Relaxed point defects in Cu2Ni4Be3Si3 (P21)

Each is one defect in a periodic cell, named by the atoms that it adds and removes. Nearby atoms may have rearranged, and its site needn't be the most stable one. Unless it was free, the lattice is the bulk crystal's, which may come from another functional.

One interstitial H atom (Be12Cu8HNi16Si12), relaxed in r2SCAN with the lattice free:
49
Lattice="-4.3149 0.0009 -4.318 -4.304 -13.1746 -8.6441 -12.9796 -26.3616 -12.9134" pbc="T T T"
Cu -17.898 -32.306 -21.114
Be -16.442 -33.489 -19.892
Ni -15.725 -31.361 -19.919
Be -16.614 -29.223 -19.855
Cu -15.8 -35.818 -19.818
Si -15.817 -32.247 -17.79
Si -15.857 -27.916 -17.696
Si -14.442 -30.062 -16.807
Ni -13.618 -27.905 -16.794
Ni -13.591 -23.53 -16.767
Si -14.434 -25.687 -16.67
Ni -11.465 -27.008 -15.544
Cu -11.464 -22.59 -15.52
Be -12.277 -20.399 -15.49
Be -12.351 -24.838 -15.45
Be -13.642 -26.999 -14.709
Be -13.623 -22.654 -14.622
Ni -14.526 -24.811 -14.545
Si -11.498 -19.075 -13.497
Cu -12.372 -25.72 -13.358
Si -11.51 -23.483 -13.368
Ni -12.306 -21.307 -13.378
Cu -9.242 -19.121 -12.506
Si -10.107 -16.88 -12.515
Ni -9.283 -14.724 -12.503
Si -10.094 -21.325 -12.438
Ni -7.085 -18.198 -11.309
Be -7.968 -16.049 -11.24
Ni -7.134 -13.827 -11.245
Be -8.03 -11.673 -11.148
Be -9.251 -18.241 -10.409
Be -9.304 -13.829 -10.415
Ni -10.117 -20.394 -10.305
Cu -10.123 -16.004 -10.348
Ni -8.029 -16.933 -9.091
Si -7.213 -14.74 -9.079
Cu -8.045 -12.546 -9.059
Si -7.174 -10.32 -9.043
Ni -4.943 -10.353 -8.155
Si -5.777 -8.157 -8.242
Si -5.787 -12.511 -8.07
H -4.474 -8.079 -6.185
Be -4.93 -5.055 -6.115
Be -4.992 -9.64 -5.971
Ni -5.838 -7.233 -6.04
Ni -5.895 -11.669 -5.922
Ni -3.686 -8.128 -4.787
Ni -3.697 -3.748 -4.795
Cu -1.477 -2.82 -1.733
